Relaxed structures from a DFT study of the aqueous equilibrium [Co(OH)(H2O)5]⁺ ⇌ [Co(OH)2(H2O)4] + H⁺

They can include metastable forms and fragments. Learned potentials proposed many of the starting structures.

A dissolved species (1 Co, 11 H and 6 O atoms, charge +1, quartet), relaxed in B3LYP-D4 in a continuum of water:
18
pbc="F F F"
Co -0.022 -0.217 -0.066
O 1.891 0.862 -0.02
O -0.629 1.232 1.403
O -1.966 -1.148 0.257
O 0.79 -1.37 1.595
O -1.084 1.104 -1.469
O 0.502 -1.424 -1.494
H 2.445 0.636 -0.785
H 1.8 1.828 -0.055
H 0.074 1.765 1.808
H -1.313 1.866 1.133
H -2.004 -2.058 -0.079
H -2.679 -0.68 -0.208
H 1.704 -1.118 1.805
H 0.825 -2.325 1.424
H -0.754 2.017 -1.486
H -0.983 0.786 -2.381
H 1.405 -1.755 -1.382

A dissolved species (1 Co, 9 H and 5 O atoms, charge +1, quartet), relaxed in B3LYP-D4 in a continuum of water:
15
pbc="F F F"
Co 0.171 -0.227 0.169
O -0.038 -1.692 1.355
O 0.897 -0.239 -1.768
O -1.754 -0.71 -0.84
O 2.087 0.326 0.934
O -0.627 1.668 0.438
H 1.807 -0.544 -1.917
H -2.22 0.045 -1.235
H 2.191 0.151 1.883
H -1.589 1.774 0.361
H -0.86 -2.192 1.257
H -2.399 -1.112 -0.236
H -0.362 2.157 1.235
H 2.344 1.256 0.816
H 0.352 -0.661 -2.453

A dissolved species (1 Co, 7 H and 4 O atoms, charge +1, quartet), relaxed in B3LYP-D4 in a continuum of water:
12
pbc="F F F"
Co -0.197 -0.325 -0.017
O -1.168 -1.886 -0.346
O -0.791 1.476 -0.781
O 0.411 0.289 1.834
O 1.656 -0.667 -0.872
H -0.26 0.685 2.416
H -1.558 1.906 -0.365
H -2.085 -1.871 -0.035
H 1.68 -0.73 -1.841
H -0.946 1.522 -1.74
H 0.895 -0.352 2.381
H 2.364 -0.045 -0.633

A dissolved species (1 Co, 9 H and 5 O atoms, charge +1, quartet), relaxed in B3LYP-D4 in a continuum of water:
15
pbc="F F F"
Co 0.153 -0.16 0.188
O -0.071 -1.635 1.358
O 0.931 -0.206 -1.729
O -1.772 -0.567 -0.876
O 2.047 0.409 0.994
O -0.659 1.73 0.417
H 1.826 -0.561 -1.857
H -2.538 -0.547 -0.28
H 2.123 0.276 1.953
H -1.609 1.857 0.259
H -0.891 -2.132 1.225
H -1.793 -1.454 -1.271
H -0.448 2.226 1.225
H 2.315 1.33 0.842
H 0.388 -0.566 -2.449

A dissolved species (1 Co, 11 H and 6 O atoms, charge +1, quartet), relaxed in B3LYP-D4 in a continuum of water:
18
pbc="F F F"
Co 0.048 0.131 0.159
O 1.849 0.541 -1.03
O 0.873 0.837 1.767
O -0.658 2.063 -0.567
O -0.645 -0.719 -1.701
O -1.931 -0.256 0.98
O 0.455 -1.973 0.631
H 2.104 -0.177 -1.632
H 2.625 0.681 -0.464
H 0.65 0.318 2.553
H -0.835 2.695 0.149
H 0.002 2.5 -1.129
H -0.837 -0.078 -2.404
H -1.442 -1.268 -1.629
H -2.201 0.377 1.664
H -1.987 -1.127 1.406
H 0.834 -2.477 -0.108
H 1.095 -2.068 1.354

A dissolved species (1 Co, 9 H and 5 O atoms, charge +1, quartet), relaxed in B3LYP-D4 in a continuum of water:
15
pbc="F F F"
Co -0.084 -0.325 0.054
O 0.918 -1.807 -1.112
O -1.507 -1.47 0.561
O -0.129 1.063 -1.484
O 1.657 0.078 1.1
O -0.902 1.321 1.311
H 1.555 -1.48 -1.769
H 0.319 -2.389 -1.607
H -2.177 -1.067 1.132
H -0.281 0.741 -2.387
H -0.696 1.844 -1.373
H 1.584 0.6 1.916
H 2.253 -0.662 1.302
H -0.637 2.214 1.038
H -1.873 1.339 1.318

A dissolved species (1 Co, 7 H and 4 O atoms, charge +1, quartet), relaxed in B3LYP-D4 in a continuum of water:
12
pbc="F F F"
Co 0.372 0.067 -0.016
O -0.305 -1.799 -0.506
O 2.174 0.56 0.002
O -1.029 1.188 -0.995
O -0.204 0.085 1.969
H -1.048 1.133 -1.965
H -0.201 0.948 2.416
H -0.254 -2.068 -1.439
H 2.591 0.611 -0.871
H -1.067 -0.313 2.177
H 0.046 -2.547 0.007
H -1.075 2.135 -0.779

A dissolved species (1 Co, 11 H and 6 O atoms, charge +1, quartet), relaxed in B3LYP-D4 in a continuum of water:
18
pbc="F F F"
Co -0.12 0.166 0.053
O -1.281 1.719 -0.013
O 0.726 0.483 -1.943
O -0.602 -0.372 2.111
O -1.764 -1.176 -0.514
O 1.025 -1.663 -0.05
O 1.683 1.158 0.772
H 1.987 -1.547 0.008
H -0.838 2.494 -0.387
H -1.556 -1.762 -1.259
H -0.878 0.388 2.648
H 2.142 1.643 0.068
H 0.904 -0.338 -2.43
H 0.132 0.992 -2.518
H -2.545 -0.674 -0.801
H 0.805 -2.327 0.623
H 1.52 1.815 1.467
H -1.341 -1 2.166

A dissolved species (1 Co, 11 H and 6 O atoms, charge +1, quartet), relaxed in B3LYP-D4 in a continuum of water:
18
pbc="F F F"
Co -0.032 -0.205 -0.067
O 1.872 0.885 -0.006
O -0.635 1.237 1.412
O -1.977 -1.133 0.265
O 0.782 -1.372 1.581
O -1.089 1.124 -1.463
O 0.483 -1.41 -1.501
H 2.545 0.452 -0.556
H 1.816 1.791 -0.352
H 0.072 1.784 1.789
H -1.335 1.859 1.154
H -2.007 -2.061 -0.021
H -2.687 -0.696 -0.232
H 1.662 -1.071 1.86
H 0.893 -2.313 1.37
H -0.776 2.043 -1.457
H -0.972 0.827 -2.38
H 1.386 -1.742 -1.396

A dissolved species (1 Co, 11 H and 6 O atoms, charge +1, quartet), relaxed in B3LYP-D4 in a continuum of water:
18
pbc="F F F"
Co -0.023 -0.219 -0.072
O 1.888 0.865 -0.02
O -0.618 1.227 1.407
O -1.967 -1.146 0.246
O 0.775 -1.384 1.583
O -1.092 1.109 -1.465
O 0.505 -1.406 -1.514
H 2.431 0.677 -0.802
H 1.789 1.831 -0.012
H 0.09 1.747 1.819
H -1.295 1.87 1.142
H -1.985 -2.087 0.006
H -2.665 -0.737 -0.29
H 1.672 -1.111 1.838
H 0.846 -2.333 1.392
H -0.779 2.028 -1.467
H -0.98 0.806 -2.381
H 1.408 -1.738 -1.409

A dissolved species with 12 outer waters (1 Co, 35 H and 18 O atoms, charge +1, quartet), relaxed in B3LYP-D4 in a continuum of water:
54
pbc="F F F"
Co -0.46 0.177 0.657
O 1.562 0.982 0.428
O -0.794 1.56 2.248
O -2.521 -0.467 1.026
O 0.287 -1.153 2.266
O -1.202 1.628 -0.735
O -0.207 -1.276 -0.72
H 2.09 0.464 -0.236
H 1.509 1.886 0.039
H -0.147 2.259 2.504
H -1.687 1.965 2.192
H -2.775 -1.094 0.31
H -2.549 -0.977 1.873
H 1.037 -0.69 2.703
H 0.668 -1.954 1.83
H -0.555 2.361 -0.817
H -1.301 1.292 -1.661
H 0.252 -0.966 -1.514
O -2.591 -2.131 -1.174
H -2.644 -3.08 -0.981
H -1.61 -1.871 -1.052
O 1.077 3.172 -1.125
H 1.291 2.661 -1.951
H 1.414 4.071 -1.25
O 1.195 3.164 3.228
H 1.758 2.359 3.275
H 1.655 3.755 2.612
O 1.467 1.408 -3.158
H 0.544 1.087 -3.258
H 1.944 0.712 -2.657
O -2.143 -1.66 3.441
H -1.193 -1.579 3.192
H -2.304 -2.611 3.529
O 1.095 -3.104 0.529
H 0.599 -3.936 0.528
H 0.559 -2.448 -0.046
O 2.329 0.624 2.991
H 2.244 0.778 2.016
H 3.251 0.369 3.143
O 3.007 -0.268 -1.492
H 3.908 0.088 -1.531
H 3.116 -1.252 -1.393
O -1.279 0.848 -3.349
H -1.67 1.535 -3.911
H -1.78 0.016 -3.562
O -2.724 -1.398 -3.786
H -2.268 -2.066 -4.32
H -2.731 -1.763 -2.863
O -3.498 2.02 1.82
H -3.675 2.612 1.073
H -3.353 1.137 1.414
O 3.235 -2.951 -1.147
H 2.512 -3.112 -0.488
H 4.056 -3.184 -0.688

A dissolved species with 12 outer waters (1 Co, 35 H and 18 O atoms, charge +1, quartet), relaxed in B3LYP-D4 in a continuum of water:
54
pbc="F F F"
Co -0.822 -0.242 -0.341
O 1.317 0.078 -0.71
O -0.755 1.576 0.83
O -2.943 -0.386 0.132
O -0.368 -1.388 1.469
O -1.28 1.026 -2.05
O -0.841 -1.926 -1.456
H 1.656 -0.74 -1.146
H 1.432 0.814 -1.357
H -0.203 2.331 0.507
H -1.661 1.931 1.002
H -3.088 -1.145 0.749
H -3.502 -0.563 -0.672
H -0.085 -0.766 2.184
H 0.409 -1.999 1.332
H -0.476 1.517 -2.331
H -1.537 0.452 -2.804
H -1.326 -2.636 -1.01
O -4.403 -0.853 -2.103
H -3.673 -0.96 -2.762
H -4.886 -0.061 -2.383
O 3.117 3.234 1.532
H 3.934 3.475 1.069
H 3.125 2.245 1.577
O 2.771 0.547 1.592
H 3.308 -0.25 1.792
H 2.282 0.344 0.759
O 1.676 -2.444 -1.637
H 0.662 -2.354 -1.668
H 1.964 -2.813 -2.484
O 1.153 2.286 -2.293
H 1.131 2.931 -1.542
H 1.719 2.665 -2.981
O -3.401 2.06 1.263
H -3.437 1.167 0.844
H -3.835 2.654 0.632
O 1.737 -3.033 1.053
H 1.852 -2.938 0.081
H 2.553 -2.656 1.446
O -2.118 -1.117 -3.553
H -1.893 -1.573 -4.377
H -1.591 -1.558 -2.803
O -2.828 -2.497 1.86
H -3.156 -2.353 2.76
H -1.882 -2.21 1.876
O 0.9 3.611 0.035
H 0.575 4.518 0.138
H 1.726 3.546 0.587
O 0.476 0.638 3.14
H 1.375 0.61 2.736
H -0.032 1.149 2.472
O 4.057 -1.851 2.172
H 4.896 -2.063 1.731
H 4.215 -2.033 3.112

A dissolved species with 12 outer waters (1 Co, 35 H and 18 O atoms, charge +1, quartet), relaxed in B3LYP-D4 in a continuum of water:
54
pbc="F F F"
Co -0.058 -0.274 -0.399
O 1.884 0.588 -0.787
O -0.774 1.48 0.574
O -2.032 -1.131 0.019
O 0.605 -1.074 1.555
O -0.653 0.721 -2.254
O 0.452 -1.983 -1.372
H 2.634 0.16 -0.31
H 1.957 1.571 -0.635
H -0.196 1.913 1.245
H -1.68 1.399 0.947
H -2.321 -1.696 -0.73
H -2.723 -0.459 0.21
H 1.213 -0.47 2.044
H 1.168 -1.852 1.329
H 0.078 0.567 -2.898
H -1.473 0.346 -2.671
H 0.963 -1.758 -2.163
O -3.396 -0.273 3.669
H -2.935 0.242 4.348
H -2.749 -0.971 3.388
O -1.911 -2.734 -2.19
H -0.946 -2.561 -1.928
H -2.031 -3.692 -2.256
O 1.092 2.676 2.166
H 1.691 1.944 2.45
H 0.924 3.215 2.952
O -0.313 3.474 -2.075
H -1.08 3.887 -1.65
H -0.537 2.514 -2.126
O -2.853 -0.452 -3.322
H -2.854 -0.456 -4.291
H -2.599 -1.368 -3.056
O -1.733 -2.163 2.595
H -0.821 -1.806 2.531
H -2.038 -2.005 1.676
O 2.599 0.465 2.694
H 2.937 0.217 3.567
H 3.211 0.061 2.033
O -3.373 0.923 1.23
H -3.477 0.57 2.152
H -4.123 1.516 1.072
O 1.751 0.292 -3.519
H 2.129 1.049 -3.991
H 2.016 0.412 -2.577
O 1.916 3.256 -0.435
H 1.618 3.244 0.5
H 1.104 3.431 -0.968
O 3.801 -0.807 0.6
H 4.717 -0.897 0.3
H 3.378 -1.695 0.499
O 2.153 -2.948 0.317
H 1.501 -2.695 -0.424
H 2.186 -3.914 0.366
